Relaxed point defects in GeZn3N2O2 (Pmc21)

Each is one defect in a periodic cell, named by the atoms that it adds and removes. Nearby atoms may have rearranged, and its site needn't be the most stable one. Unless it was free, the lattice is the bulk crystal's, which may come from another functional.

Ge in place of one N atom (Ge13N23O24Zn36, charge +1), loosely relaxed in r2SCAN:
96
Lattice="0 0 -10.4063 9.434 0 -5.2032 0 -11.2879 0" pbc="T T T"
N 9.431 -0.852 -13.828
N 7.815 -9.456 -13.712
N 6.303 -0.838 -13.713
O 6.263 -6.573 -13.585
O 7.87 -3.734 -13.581
Ge 9.428 -10.369 -13.269
Ge 6.323 -10.388 -13.047
Zn 4.72 -7.595 -12.953
Zn 7.843 -7.581 -13.006
Zn 6.296 -4.715 -12.97
Zn 4.727 -1.867 -12.984
Zn 7.894 -1.865 -12.982
N 3.192 -10.501 -11.117
N 6.428 -10.455 -11.146
O 4.714 -7.602 -10.971
O 1.569 -7.537 -10.972
O 7.781 -7.404 -11.023
O 3.163 -4.728 -10.968
O 6.251 -4.679 -11.005
N 1.604 -1.833 -10.969
N 4.735 -1.774 -10.964
N 7.852 -1.874 -10.948
Zn 1.593 -9.433 -10.506
Zn 4.712 -9.464 -10.38
Zn 1.58 -3.744 -10.354
Zn 4.706 -3.683 -10.359
Ge 3.15 -0.923 -10.376
Ge 6.322 -0.917 -10.395
Zn -0.001 -6.565 -10.319
Zn 3.148 -6.578 -10.34
Zn 6.189 -6.476 -10.338
Zn 7.846 -3.776 -10.347
Zn 7.508 -9.082 -10.179
N 1.612 -9.459 -8.507
N 3.131 -0.842 -8.508
N 6.289 -0.843 -8.534
N 4.713 -9.515 -8.354
O -0.001 -6.581 -8.355
O 3.166 -6.57 -8.378
O 6.272 -6.588 -8.376
O 7.848 -3.78 -8.375
O 1.566 -3.734 -8.383
O 4.718 -3.725 -8.386
N 9.432 -0.936 -8.421
N 7.825 -9.49 -8.277
Ge 3.106 -10.391 -7.843
Ge 6.259 -10.436 -7.772
Ge 9.433 -10.442 -7.824
Zn 1.588 -7.583 -7.803
Zn 3.139 -4.711 -7.766
Zn 1.536 -1.867 -7.782
Zn 4.71 -1.869 -7.779
Zn 7.815 -1.922 -7.762
Zn 4.708 -7.594 -7.75
Zn 7.863 -7.53 -7.725
Zn 0.002 -4.72 -7.74
Zn 6.263 -4.728 -7.726
N 9.431 -10.495 -5.962
N 2.997 -10.457 -5.943
N 6.237 -10.498 -5.92
Ge 0.012 -10.173 -5.806
O 4.716 -7.605 -5.768
O 7.865 -7.533 -5.774
O 1.656 -7.408 -5.819
O 0.002 -4.715 -5.775
O 3.19 -4.679 -5.801
O 6.277 -4.727 -5.763
N 4.703 -1.776 -5.759
N 7.833 -1.833 -5.763
N 1.589 -1.88 -5.748
Zn 7.836 -9.429 -5.304
Zn 4.712 -9.468 -5.176
Zn 0.002 -6.567 -5.173
Zn 4.734 -3.685 -5.152
Ge 3.116 -0.92 -5.193
Ge 6.287 -0.921 -5.175
Zn 6.281 -6.579 -5.141
Zn 3.244 -6.474 -5.133
Zn 1.592 -3.778 -5.144
Zn 7.86 -3.743 -5.146
Ge 0.007 -1.07 -5.089
Zn 1.929 -9.081 -4.959
N 3.144 -0.843 -3.332
N 4.717 -9.514 -3.151
O -0.001 -6.594 -3.203
O 3.157 -6.588 -3.171
O 1.587 -3.779 -3.172
O 4.719 -3.725 -3.179
N 1.609 -9.489 -3.061
Ge 3.174 -10.438 -2.564
Zn 1.619 -1.921 -2.563
Zn 1.567 -7.53 -2.515
Zn 0.001 -4.736 -2.54
Zn 3.172 -4.728 -2.525
O 0.002 -4.725 -0.572
Ge 0.002 -0.949 -0.067

Ge in place of one N atom (Ge13N23O24Zn36, charge +3), loosely relaxed in r2SCAN:
96
Lattice="0 0 -10.4063 9.434 0 -5.2032 0 -11.2879 0" pbc="T T T"
Zn 9.391 -6.588 -15.481
N 6.268 -0.867 -13.788
N 7.687 -9.457 -13.607
O 6.299 -6.575 -13.558
O 7.784 -3.698 -13.629
Ge 9.281 -10.245 -13.052
Ge 6.219 -10.442 -13.046
Zn 6.238 -4.72 -12.959
Zn 9.323 -4.596 -13.048
Zn 7.865 -1.804 -13.038
Zn 4.775 -7.643 -12.904
Zn 7.841 -7.59 -12.927
N 3.237 -10.533 -11.218
N 6.298 -10.53 -11.186
N 9.428 -10.459 -11.188
Zn 1.587 -9.604 -10.981
O 7.801 -7.59 -10.96
O 6.326 -4.756 -10.994
N 4.725 -1.853 -11.01
N 7.887 -1.85 -11.029
N 1.575 -1.809 -10.991
O 4.669 -7.594 -10.929
O 3.13 -4.778 -10.868
Ge 6.305 -0.952 -10.45
Zn 4.773 -9.489 -10.409
Zn 7.831 -9.479 -10.423
Zn 1.568 -3.691 -10.364
Zn 4.765 -3.738 -10.405
Zn 7.895 -3.748 -10.4
Ge 3.172 -0.935 -10.436
O 1.566 -7.834 -10.263
Zn 3.165 -6.597 -10.292
Zn 6.236 -6.589 -10.323
Zn 9.188 -6.597 -10.124
N 6.332 -0.878 -8.585
N 3.155 -0.751 -8.578
N 0.013 -0.701 -8.573
Ge 1.602 -8.381 -8.469
N 4.909 -9.483 -8.413
N 7.901 -9.507 -8.412
O 6.253 -6.589 -8.355
O 7.91 -3.788 -8.425
O 1.549 -3.712 -8.368
O 4.779 -3.726 -8.423
O 2.882 -6.883 -8.176
O 0.168 -6.717 -8.21
O 9.388 -6.595 -8.197
Ge 9.407 -10.466 -7.89
Ge 3.296 -10.272 -7.889
Ge 6.372 -10.455 -7.838
Zn 6.336 -4.733 -7.755
Zn 3.205 -4.519 -7.803
Zn 7.887 -1.906 -7.834
Zn 4.733 -1.813 -7.838
Zn 1.573 -1.749 -7.828
Zn 4.733 -7.628 -7.718
Zn 7.787 -7.647 -7.698
Zn 1.541 -6.203 -6.784
N 3.157 -10.464 -6.004
N 6.296 -10.524 -5.977
N 9.36 -10.515 -6.012
O 0.09 -4.855 -5.854
O 3.046 -4.856 -5.859
O 4.77 -7.591 -5.758
O 6.255 -4.75 -5.789
N 4.707 -1.853 -5.825
N 1.579 -1.828 -5.82
N 7.873 -1.838 -5.801
O 7.896 -7.59 -5.729
O 1.566 -7.508 -5.353
Zn 1.584 -9.485 -5.257
Ge 0.005 -0.915 -5.276
Ge 3.154 -0.912 -5.281
Zn 4.746 -9.486 -5.227
Zn 7.82 -9.48 -5.201
Zn 4.684 -3.75 -5.185
Zn 7.816 -3.726 -5.205
Ge 6.285 -0.946 -5.246
Ge 9.425 -0.913 -5.232
Zn 6.331 -6.585 -5.118
Zn 1.563 -3.69 -5.119
Zn 3.371 -6.604 -4.934
N 0.012 -0.878 -3.407
N 3.144 -0.881 -3.409
N 4.686 -9.505 -3.213
O 1.571 -3.777 -3.165
O 4.658 -3.783 -3.216
N 1.579 -9.554 -3.136
Zn 1.569 -7.62 -3.006
O 3.18 -6.589 -3
Ge 3.184 -10.468 -2.689
Zn 1.578 -1.874 -2.62
Zn 4.712 -1.9 -2.635
Zn 0.01 -4.714 -2.456
Zn 3.128 -4.713 -2.45
O 0.01 -4.77 -0.476

Ge in place of one N atom (Ge13N23O24Zn36, charge +5), loosely relaxed in r2SCAN:
96
Lattice="0 0 -10.4063 9.434 0 -5.2032 0 -11.2879 0" pbc="T T T"
Zn 9.433 -6.538 -15.58
N 6.299 -0.836 -13.72
N 7.844 -9.468 -13.592
O 6.197 -6.552 -13.611
O 9.431 -6.588 -13.565
O 7.848 -3.739 -13.579
Zn 7.772 -7.493 -13.233
Ge 6.27 -10.42 -13.014
Zn 4.672 -7.592 -12.972
Zn 6.251 -4.692 -12.988
Zn 9.432 -4.7 -12.99
Zn 4.722 -1.883 -12.986
Zn 7.846 -1.886 -13.012
N 3.156 -10.504 -11.099
N 6.303 -10.473 -11.145
O 4.784 -7.603 -10.995
O 8.044 -7.6 -11.008
O 3.168 -4.728 -11.009
O 6.3 -4.712 -11.018
N 1.592 -1.839 -10.963
N 4.729 -1.796 -10.967
N 7.868 -1.751 -10.987
O 1.596 -7.551 -10.901
Zn 1.605 -9.437 -10.497
Zn 4.655 -9.449 -10.373
Zn 3.217 -6.555 -10.393
Zn 4.714 -3.708 -10.381
Zn 7.816 -3.714 -10.374
Ge 3.15 -0.939 -10.379
Ge 6.266 -0.902 -10.38
Zn 6.211 -6.489 -10.34
Zn 1.604 -3.754 -10.349
Zn 7.351 -9.306 -10.095
Zn 9.429 -6.246 -10.128
N -0.001 -0.875 -8.571
N 3.134 -0.838 -8.515
N 6.29 -0.832 -8.527
N 1.592 -9.467 -8.388
N 4.721 -9.509 -8.354
O 3.236 -6.552 -8.41
O 6.327 -6.592 -8.412
O 1.585 -3.742 -8.378
O 4.751 -3.724 -8.413
O 7.874 -3.724 -8.417
Ge 0 -10.393 -8.281
N 7.842 -9.477 -8.26
O 9.431 -6.552 -8.271
Zn 1.658 -7.49 -8.036
Ge 3.164 -10.422 -7.808
Zn 4.759 -7.593 -7.771
Zn 3.185 -4.691 -7.787
Zn 6.302 -4.714 -7.764
Zn 1.586 -1.89 -7.809
Zn 4.714 -1.883 -7.784
Ge 6.254 -10.442 -7.744
Zn 7.855 -7.534 -7.667
Zn 7.791 -1.896 -7.746
Ge 0.001 -8.75 -6.147
N 3.129 -10.473 -5.94
N 6.284 -10.507 -5.9
O 1.392 -7.601 -5.802
O 4.648 -7.607 -5.793
O 3.136 -4.719 -5.817
O 6.267 -4.728 -5.805
O 0.002 -4.609 -5.82
N 1.571 -1.758 -5.784
N 4.705 -1.799 -5.766
N 7.842 -1.841 -5.755
O 7.837 -7.55 -5.699
Zn 7.831 -9.437 -5.294
Zn 4.785 -9.456 -5.172
Zn 6.211 -6.557 -5.188
Zn 1.623 -3.72 -5.168
Zn 4.717 -3.711 -5.175
Ge 3.17 -0.902 -5.175
Ge 6.283 -0.94 -5.177
Zn 3.217 -6.496 -5.136
Zn 7.832 -3.756 -5.143
Ge 0.005 -1.232 -5.021
Zn 2.094 -9.301 -4.886
N -0.001 -0.84 -3.259
N 3.145 -0.832 -3.322
N 4.713 -9.507 -3.154
O 3.103 -6.594 -3.207
O 1.561 -3.725 -3.213
O 4.685 -3.725 -3.207
N 1.594 -9.478 -3.052
Ge 0 -10.389 -2.577
Zn 3.132 -4.714 -2.56
Ge 3.184 -10.442 -2.54
Zn 1.573 -7.533 -2.461
Zn 0.001 -4.639 -2.471
Zn 1.642 -1.895 -2.548
N 0.001 -10.502 -0.709
O 0.001 -4.702 -0.535
Ge 0.001 -0.987 -0.067

Ge in place of one N atom (Ge13N23O24Zn36, charge -1), loosely relaxed in r2SCAN:
96
Lattice="0 0 -10.4063 9.434 0 -5.2032 0 -11.2879 0" pbc="T T T"
Ge 9.43 -0.906 -15.605
N 9.372 -0.873 -13.736
N 6.243 -0.842 -13.74
N 7.726 -9.513 -13.561
O 6.273 -6.618 -13.56
O 9.344 -6.397 -13.553
O 7.769 -3.715 -13.583
Ge 6.207 -10.413 -13.001
Ge 9.31 -10.417 -12.99
Zn 7.893 -7.598 -12.985
Zn 4.708 -1.891 -12.981
Zn 7.804 -1.86 -12.988
Zn 4.707 -7.61 -12.919
Zn 6.266 -4.777 -12.928
Zn 9.382 -4.566 -12.929
N 3.172 -10.517 -11.218
O 1.568 -7.44 -11.212
N 6.261 -10.494 -11.135
N 9.382 -10.525 -11.102
O 7.837 -7.581 -10.994
O 6.29 -4.762 -10.957
O 9.429 -4.693 -10.964
N 1.574 -1.809 -10.952
N 4.719 -1.829 -10.964
N 7.844 -1.839 -10.97
O 4.674 -7.587 -10.942
O 3.142 -4.715 -10.942
Zn 1.576 -9.393 -10.726
Zn 4.682 -9.472 -10.373
Zn 7.835 -9.458 -10.406
Zn 4.726 -3.737 -10.352
Ge 3.152 -0.906 -10.406
Ge 6.285 -0.919 -10.401
Ge 9.424 -0.949 -10.406
Zn 0.056 -6.595 -10.311
Zn 3.076 -6.597 -10.315
Zn 6.255 -6.62 -10.325
Zn 9.33 -6.534 -10.312
Zn 1.573 -3.713 -10.335
Zn 7.837 -3.732 -10.328
Ge 1.572 -9.083 -8.501
N 3.204 -0.868 -8.537
N 6.331 -0.842 -8.537
N 4.854 -9.514 -8.361
N 7.908 -9.497 -8.389
O 6.305 -6.617 -8.358
O 9.376 -6.554 -8.365
O 3.235 -6.397 -8.354
O 7.865 -3.757 -8.355
O 1.571 -3.683 -8.358
O 4.803 -3.712 -8.382
Ge 3.269 -10.414 -7.79
Ge 6.373 -10.414 -7.799
Zn 4.685 -7.599 -7.786
Zn 4.768 -1.858 -7.784
Zn 7.867 -1.886 -7.771
Zn 1.575 -1.789 -7.805
Zn 7.87 -7.61 -7.712
Zn 6.306 -4.776 -7.728
Zn 3.192 -4.566 -7.728
Zn 1.575 -7.081 -7.481
N 9.411 -10.517 -6.012
N 3.197 -10.523 -5.903
N 6.321 -10.494 -5.932
O 4.739 -7.585 -5.796
O 6.292 -4.766 -5.757
O 3.156 -4.692 -5.763
N 1.573 -1.823 -5.783
N 4.735 -1.839 -5.768
N 7.861 -1.826 -5.756
O 7.898 -7.589 -5.734
O 1.573 -7.457 -5.541
Zn 1.574 -9.446 -5.31
Zn 4.747 -9.459 -5.206
Zn 7.901 -9.474 -5.166
Ge 3.156 -0.948 -5.204
Ge 6.292 -0.918 -5.198
Zn 6.314 -6.622 -5.12
Zn 3.249 -6.534 -5.113
Zn 1.576 -3.718 -5.13
Zn 4.75 -3.734 -5.129
Zn 7.847 -3.733 -5.147
N 0.004 -0.891 -3.342
N 3.137 -0.892 -3.344
N 1.573 -9.537 -3.22
N 4.671 -9.498 -3.189
O 3.2 -6.553 -3.166
O 1.566 -3.752 -3.156
O 4.707 -3.763 -3.156
Zn 1.573 -7.57 -2.761
Ge 0.008 -10.444 -2.663
Ge 3.138 -10.445 -2.665
Zn 1.571 -1.881 -2.564
Zn 0.001 -4.729 -2.491
Zn 3.13 -4.729 -2.494
O 0 -4.713 -0.532

Ge in place of one N atom (Ge13N23O24Zn36, charge +2, atomic moments summing to 0.7 μB), loosely relaxed in r2SCAN:
96
Lattice="0 0 -10.4063 9.434 0 -5.2032 0 -11.2879 0" pbc="T T T"
Zn 9.405 -6.58 -15.402
N 6.255 -0.853 -13.779
N 9.402 -0.81 -13.777
N 7.686 -9.473 -13.605
O 6.262 -6.593 -13.567
O 7.795 -3.711 -13.618
O 9.374 -6.46 -13.425
Ge 9.224 -10.379 -13.065
Ge 6.201 -10.433 -13.038
Zn 7.82 -1.853 -13.021
Zn 4.723 -7.612 -12.917
Zn 7.819 -7.589 -12.933
Zn 6.269 -4.744 -12.942
Zn 9.373 -4.54 -12.918
N 3.219 -10.534 -11.215
N 6.28 -10.505 -11.177
N 9.414 -10.476 -11.193
Zn 1.574 -9.565 -11.026
O 7.823 -7.582 -10.961
O 6.298 -4.751 -10.975
N 1.57 -1.817 -10.99
N 4.721 -1.845 -10.999
N 7.861 -1.829 -11.012
O 4.654 -7.586 -10.941
O 3.115 -4.788 -10.912
Ge 9.431 -0.928 -10.472
Zn 4.749 -9.471 -10.407
Zn 7.833 -9.465 -10.429
Zn 4.721 -3.751 -10.387
Ge 3.161 -0.946 -10.439
Ge 6.292 -0.931 -10.443
Zn 6.242 -6.592 -10.327
Zn 1.574 -3.714 -10.337
Zn 7.846 -3.718 -10.348
Zn 3.175 -6.581 -10.196
Zn 9.249 -6.505 -10.245
O 1.576 -7.886 -10.113
N 3.174 -0.808 -8.575
N 6.324 -0.845 -8.579
Ge 1.566 -8.884 -8.49
N 4.891 -9.474 -8.4
N 7.907 -9.491 -8.413
O 6.312 -6.59 -8.363
O 7.886 -3.767 -8.378
O 1.574 -3.688 -8.361
O 4.781 -3.704 -8.414
O 9.409 -6.574 -8.284
O 3.206 -6.46 -8.22
Ge 9.4 -10.466 -7.891
Ge 3.349 -10.375 -7.862
Ge 6.381 -10.427 -7.834
Zn 7.866 -1.894 -7.826
Zn 1.574 -1.786 -7.824
Zn 4.762 -1.844 -7.823
Zn 4.759 -7.59 -7.726
Zn 7.847 -7.612 -7.714
Zn 6.306 -4.738 -7.745
Zn 3.208 -4.54 -7.711
Zn 1.574 -6.796 -7.233
N 3.16 -10.477 -5.99
N 6.297 -10.504 -5.973
N 9.361 -10.533 -6.012
O 4.755 -7.585 -5.756
O 6.279 -4.752 -5.777
O 0.013 -4.718 -5.757
O 3.134 -4.714 -5.754
N 1.572 -1.816 -5.813
N 4.72 -1.825 -5.811
N 7.857 -1.845 -5.8
O 7.924 -7.584 -5.737
O 1.572 -7.484 -5.429
Zn 1.572 -9.475 -5.286
Ge 3.148 -0.928 -5.267
Zn 4.74 -9.468 -5.221
Zn 7.831 -9.469 -5.206
Zn 7.85 -3.75 -5.186
Ge 6.288 -0.929 -5.237
Ge 9.415 -0.945 -5.235
Zn 6.333 -6.591 -5.124
Zn 1.572 -3.701 -5.122
Zn 4.737 -3.714 -5.144
Zn 3.328 -6.505 -5.046
N 0.004 -0.876 -3.4
N 3.137 -0.88 -3.398
N 4.673 -9.494 -3.206
O 1.571 -3.761 -3.153
O 4.693 -3.77 -3.173
N 1.573 -9.546 -3.14
Zn 1.571 -7.603 -3.064
O 3.165 -6.573 -3.083
Ge 3.18 -10.469 -2.688
Zn 1.57 -1.882 -2.615
Zn 4.709 -1.898 -2.617
Zn 0.008 -4.712 -2.472
Zn 3.133 -4.712 -2.474
O 0.028 -4.785 -0.503

Ge in place of one N atom (Ge13N23O24Zn36, charge +4, atomic moments summing to 0.7 μB), relaxed in r2SCAN:
96
Lattice="0 0 -10.4063 9.434 0 -5.2032 0 -11.2879 0" pbc="T T T"
Zn 9.361 -6.559 -15.565
N 6.274 -0.861 -13.787
N 7.74 -9.482 -13.609
O 6.309 -6.591 -13.565
O 7.783 -3.715 -13.642
Ge 6.224 -10.443 -13.042
Ge 9.267 -10.355 -13.02
Zn 6.239 -4.736 -12.962
Zn 9.328 -4.567 -13.034
Zn 7.842 -1.835 -13.035
Zn 4.778 -7.642 -12.9
Zn 7.832 -7.608 -12.924
N 3.224 -10.526 -11.208
N 6.302 -10.525 -11.183
Zn 1.587 -9.569 -10.956
O 7.803 -7.596 -10.968
O 6.333 -4.76 -10.999
N 1.576 -1.804 -10.992
N 4.727 -1.84 -11.013
N 7.887 -1.847 -11.029
O 4.677 -7.601 -10.929
O 3.14 -4.753 -10.877
Zn 4.765 -9.491 -10.411
Zn 7.829 -9.477 -10.415
Zn 1.576 -3.684 -10.372
Zn 4.777 -3.729 -10.417
Zn 7.889 -3.747 -10.396
Ge 6.307 -0.951 -10.449
Ge 3.17 -0.937 -10.443
O 1.554 -7.764 -10.311
Zn 3.189 -6.57 -10.331
Zn 6.24 -6.589 -10.325
Zn 9.187 -6.602 -10.13
N 6.322 -0.862 -8.585
N 0.019 -0.75 -8.577
N 3.147 -0.792 -8.575
Ge 1.512 -8.175 -8.487
N 4.841 -9.498 -8.405
N 7.886 -9.506 -8.411
O 6.236 -6.603 -8.359
O 7.911 -3.782 -8.428
O 1.562 -3.743 -8.373
O 4.812 -3.724 -8.436
O 2.873 -6.87 -8.193
O 0.202 -6.778 -8.216
O 9.38 -6.589 -8.2
Ge 9.402 -10.458 -7.883
Ge 3.289 -10.368 -7.84
Ge 6.357 -10.444 -7.837
Zn 6.352 -4.751 -7.758
Zn 3.241 -4.472 -7.791
Zn 7.877 -1.901 -7.838
Zn 1.572 -1.797 -7.824
Zn 4.76 -1.833 -7.832
Zn 4.715 -7.629 -7.718
Zn 7.779 -7.643 -7.708
Zn 1.583 -6.134 -6.732
N 0.002 -10.47 -5.975
N 3.154 -10.481 -5.981
N 6.287 -10.524 -5.977
N 9.372 -10.515 -6.004
O 0.097 -4.857 -5.863
O 3.052 -4.852 -5.857
O 4.759 -7.597 -5.762
O 6.255 -4.758 -5.795
N 4.706 -1.852 -5.823
N 1.577 -1.831 -5.819
N 7.866 -1.832 -5.809
O 7.879 -7.6 -5.736
O 1.567 -7.501 -5.354
Ge 0.008 -0.934 -5.258
Ge 3.15 -0.937 -5.259
Zn 1.587 -9.471 -5.249
Zn 4.752 -9.482 -5.216
Zn 7.825 -9.486 -5.214
Zn 4.7 -3.748 -5.179
Zn 7.807 -3.72 -5.22
Ge 6.284 -0.948 -5.245
Ge 9.422 -0.925 -5.244
Zn 6.32 -6.588 -5.124
Zn 1.565 -3.684 -5.108
Zn 3.383 -6.607 -4.911
N 0.009 -0.872 -3.396
N 3.146 -0.878 -3.395
N 4.698 -9.505 -3.207
O 1.577 -3.772 -3.165
O 4.669 -3.782 -3.216
N 1.578 -9.554 -3.135
Zn 1.561 -7.617 -3.005
O 3.177 -6.59 -2.987
Ge 3.186 -10.464 -2.681
Zn 1.577 -1.875 -2.617
Zn 4.715 -1.9 -2.633
Zn 0.014 -4.705 -2.468
Zn 3.135 -4.707 -2.455
O 0.009 -4.742 -0.486

Ge in place of one Zn atom (Ge13N24O24Zn35, charge +2), loosely relaxed in r2SCAN:
96
Lattice="0 0 -10.4063 9.434 0 -5.2032 0 -11.2879 0" pbc="T T T"
N 6.299 -0.83 -13.744
N 7.871 -9.483 -13.576
O 6.306 -6.569 -13.571
O 7.868 -3.749 -13.592
Ge 6.293 -10.403 -13.01
Zn 4.722 -7.592 -12.964
Zn 4.721 -1.854 -13.001
Zn 7.86 -1.859 -12.986
Zn 7.816 -7.607 -12.927
Zn 6.283 -4.707 -12.924
Zn 9.433 -4.662 -12.905
N 3.138 -10.461 -11.142
N 6.294 -10.468 -11.144
O 4.699 -7.57 -10.98
O 7.872 -7.558 -10.976
O 3.136 -4.715 -10.986
O 6.291 -4.722 -10.959
N 1.565 -1.807 -10.974
N 4.716 -1.792 -10.978
N 7.866 -1.804 -10.966
O 1.447 -7.461 -10.917
Zn 1.576 -9.486 -10.381
Zn 4.722 -9.456 -10.392
Zn 7.863 -9.454 -10.394
Zn 4.722 -3.696 -10.368
Ge 0.003 -0.9 -10.397
Ge 3.147 -0.9 -10.407
Ge 6.292 -0.899 -10.407
Ge 0.007 -6.582 -10.345
Zn 6.282 -6.577 -10.345
Zn 3.211 -6.531 -10.323
Zn 1.619 -3.687 -10.348
Zn 7.857 -3.705 -10.349
O 0 -6.573 -8.553
N 0.002 -0.831 -8.532
N 3.138 -0.828 -8.542
N 6.287 -0.826 -8.54
N 1.569 -9.483 -8.374
N 4.714 -9.494 -8.371
N 7.862 -9.49 -8.356
O 3.129 -6.57 -8.37
O 6.286 -6.578 -8.36
O 1.566 -3.749 -8.39
O 4.708 -3.73 -8.389
O 7.866 -3.733 -8.358
O 9.432 -6.583 -8.334
Ge 0.004 -10.403 -7.798
Ge 3.148 -10.402 -7.806
Ge 6.283 -10.399 -7.81
Zn 4.71 -7.592 -7.76
Zn 7.843 -7.595 -7.824
Zn 6.274 -4.708 -7.76
Zn 1.579 -1.859 -7.785
Zn 4.715 -1.854 -7.799
Zn 7.856 -1.844 -7.795
Zn 1.618 -7.605 -7.723
Zn 3.153 -4.708 -7.727
N 0.003 -10.469 -5.934
N 3.143 -10.467 -5.94
N 6.299 -10.459 -5.939
O 1.568 -7.556 -5.772
O 4.741 -7.57 -5.776
O 0.004 -4.732 -5.762
O 3.153 -4.722 -5.761
O 6.307 -4.715 -5.783
N 1.576 -1.805 -5.765
N 4.723 -1.792 -5.775
N 7.872 -1.806 -5.768
O 7.995 -7.457 -5.713
Zn 1.575 -9.451 -5.187
Zn 4.713 -9.454 -5.188
Zn 7.859 -9.485 -5.176
Zn 4.72 -3.696 -5.166
Ge 0.005 -0.903 -5.199
Ge 3.148 -0.898 -5.204
Ge 6.29 -0.898 -5.203
Zn 0.002 -6.576 -5.122
Zn 3.157 -6.575 -5.142
Zn 6.224 -6.527 -5.118
Zn 1.586 -3.706 -5.146
Zn 7.82 -3.686 -5.143
N 0 -0.825 -3.331
N 3.15 -0.824 -3.337
N 1.576 -9.488 -3.151
N 4.725 -9.494 -3.167
O 3.149 -6.576 -3.157
O 1.572 -3.733 -3.155
O 4.731 -3.729 -3.187
Ge 0.002 -10.401 -2.604
Ge 3.155 -10.399 -2.606
Zn 1.59 -7.591 -2.624
Zn 0.002 -4.711 -2.605
Zn 3.165 -4.706 -2.555
Zn 1.58 -1.842 -2.596
N 0 -10.461 -0.732
O 0.003 -4.896 -0.515
